Relaxed point defects in AgSbS (Pnma)

Each is one defect in a periodic cell, named by the atoms that it adds and removes. Nearby atoms may have rearranged, and its site needn't be the most stable one. Unless it was free, the lattice is the bulk crystal's, which may come from another functional.

Pd in place of one Ag atom (Ag15PdS16Sb16, charge -1), loosely relaxed in r2SCAN+rVV10:
48
Lattice="0 8.4018 -6.1467 0 -8.4018 -6.1467 -12.3576 0 0" pbc="T T T"
Sb -6.02 1.056 -11.265
S -2.125 1.048 -11.081
S -8.345 1.028 -10.509
Sb -12.126 1.064 -10.311
Ag -4.014 -3.121 -9.45
Ag -3.994 1.062 -9.41
Ag -8.376 -1.016 -9.018
Ag -8.409 3.07 -9.027
Sb -0.177 -1.005 -8.277
Sb -0.185 3.12 -8.266
Sb -0.138 -5.237 -8.22
S -4.092 -5.226 -8.025
S -4.105 -1.043 -7.992
S -4.108 3.166 -7.994
S -10.266 -5.344 -7.257
S -10.28 -1.058 -7.336
S -10.286 3.186 -7.33
Sb -6.357 -5.276 -7.115
Sb -6.383 -1.052 -7.12
Sb -6.391 3.153 -7.133
Ag -2.17 -5.281 -6.377
Ag -2.15 -1.066 -6.376
Ag -2.162 3.148 -6.366
Ag -2.162 7.373 -6.38
Ag -10.196 -3.183 -5.927
Ag -10.193 1.063 -5.934
Ag -10.187 5.329 -5.936
Pd -10.251 -7.329 -5.804
Sb -6.031 -3.158 -5.167
Sb -6.029 1.059 -5.167
Sb -6.034 5.253 -5.172
S -2.102 5.261 -4.95
S -2.096 -3.164 -4.946
S -2.087 1.041 -4.94
S -8.289 -3.168 -4.253
S -8.29 1.04 -4.258
S -8.292 5.238 -4.254
Sb -12.192 -3.152 -4.028
Sb -12.182 1.059 -4.024
Sb -12.193 5.272 -4.043
Ag -4.011 -3.15 -3.301
Ag -4.005 1.066 -3.293
Ag -8.39 -1.075 -2.82
Ag -8.413 3.14 -2.812
Sb -0.123 -1.043 -2.065
S -4.085 -1.048 -1.88
S -10.243 -0.918 -1.12
Sb -6.348 -1.024 -0.966

Pd in place of one Ag atom (Ag31PdS32Sb32, atomic moments summing to 0.7 μB), relaxed in r2SCAN+rVV10:
96
Lattice="0 8.4018 12.2933 0 8.4018 -12.2933 -12.3576 8.4018 0" pbc="T T T"
S -2.012 9.45 -11.139
S -8.252 13.654 -10.434
Sb -12.061 17.848 -10.295
Ag -3.913 9.448 -9.462
Ag -8.401 15.764 -9.028
Sb -0.192 7.383 -8.306
S -4.114 11.537 -8.034
S -10.311 15.739 -7.346
Sb -6.374 11.547 -7.123
Sb -6.398 15.75 -7.114
Ag -2.182 7.35 -6.376
Ag -2.189 11.557 -6.379
Ag -10.144 13.643 -5.954
Ag -10.156 17.854 -5.965
Sb -6.006 9.451 -5.169
Sb -5.997 13.644 -5.175
S -2.057 5.262 -4.966
S -2.052 9.455 -4.973
S -2.059 13.642 -4.966
S -8.264 9.447 -4.25
S -8.256 13.622 -4.261
S -8.259 17.854 -4.276
Sb -12.157 13.657 -4.051
Sb -12.157 22.052 -4.053
Sb -12.159 17.862 -4.044
Ag -3.963 5.253 -3.29
Ag -3.96 9.445 -3.295
Ag -3.964 13.637 -3.29
Ag -8.397 15.744 -2.883
Ag -8.404 19.96 -2.878
Ag -8.463 11.543 -2.816
Sb -0.184 3.163 -2.1
Sb -0.193 7.352 -2.116
Sb -0.198 11.558 -2.11
S -4.131 7.35 -1.879
S -4.132 11.541 -1.88
S -4.12 15.741 -1.89
S -10.297 15.743 -1.198
S -10.302 19.954 -1.192
S -10.33 11.452 -1.092
Sb -6.391 7.36 -0.962
Sb -6.39 11.539 -0.959
Sb -6.376 15.75 -0.979
Sb -6.377 19.952 -0.976
Ag -2.209 3.146 -0.217
Ag -2.211 7.35 -0.22
Ag -2.219 11.556 -0.215
Ag -2.209 15.756 -0.223
Ag -10.151 13.623 0.177
Ag -10.15 17.846 0.209
Ag -10.161 22.083 0.173
Pd -10.191 9.448 0.296
Sb -5.99 5.252 0.962
Sb -6.03 9.448 0.998
Sb -5.986 13.65 0.962
Sb -5.968 17.85 0.958
S -2.066 5.253 1.189
S -2.088 9.453 1.188
S -2.066 13.656 1.191
S -8.315 9.447 1.848
S -8.247 13.648 1.864
S -8.228 17.849 1.871
Sb -12.165 13.652 2.099
Sb -12.185 17.847 2.096
Sb -12.166 22.049 2.101
Ag -3.97 5.25 2.87
Ag -3.983 9.451 2.87
Ag -3.97 13.657 2.871
Ag -8.395 11.532 3.26
Ag -8.401 15.744 3.272
Ag -8.394 19.957 3.265
Sb -0.192 3.111 3.987
Sb -0.212 7.344 4.035
Sb -0.207 11.547 4.033
S -4.134 7.347 4.281
S -4.135 11.556 4.278
S -4.113 15.765 4.266
S -10.309 11.561 4.94
S -10.31 15.756 4.942
S -10.304 19.942 4.937
Sb -6.398 11.554 5.181
Sb -6.374 15.755 5.173
Ag -2.219 7.354 5.948
Ag -2.218 11.553 5.941
Ag -10.142 13.651 6.339
Ag -10.158 17.851 6.355
Sb -5.997 9.45 7.116
Sb -5.998 13.658 7.122
S -2.063 9.456 7.342
S -8.259 13.678 8.034
Sb -12.166 17.86 8.262
Ag -3.971 9.448 9.01
Ag -8.471 15.754 9.483
Sb -0.19 7.346 10.184
S -4.119 11.553 10.407
S -10.34 15.848 11.202
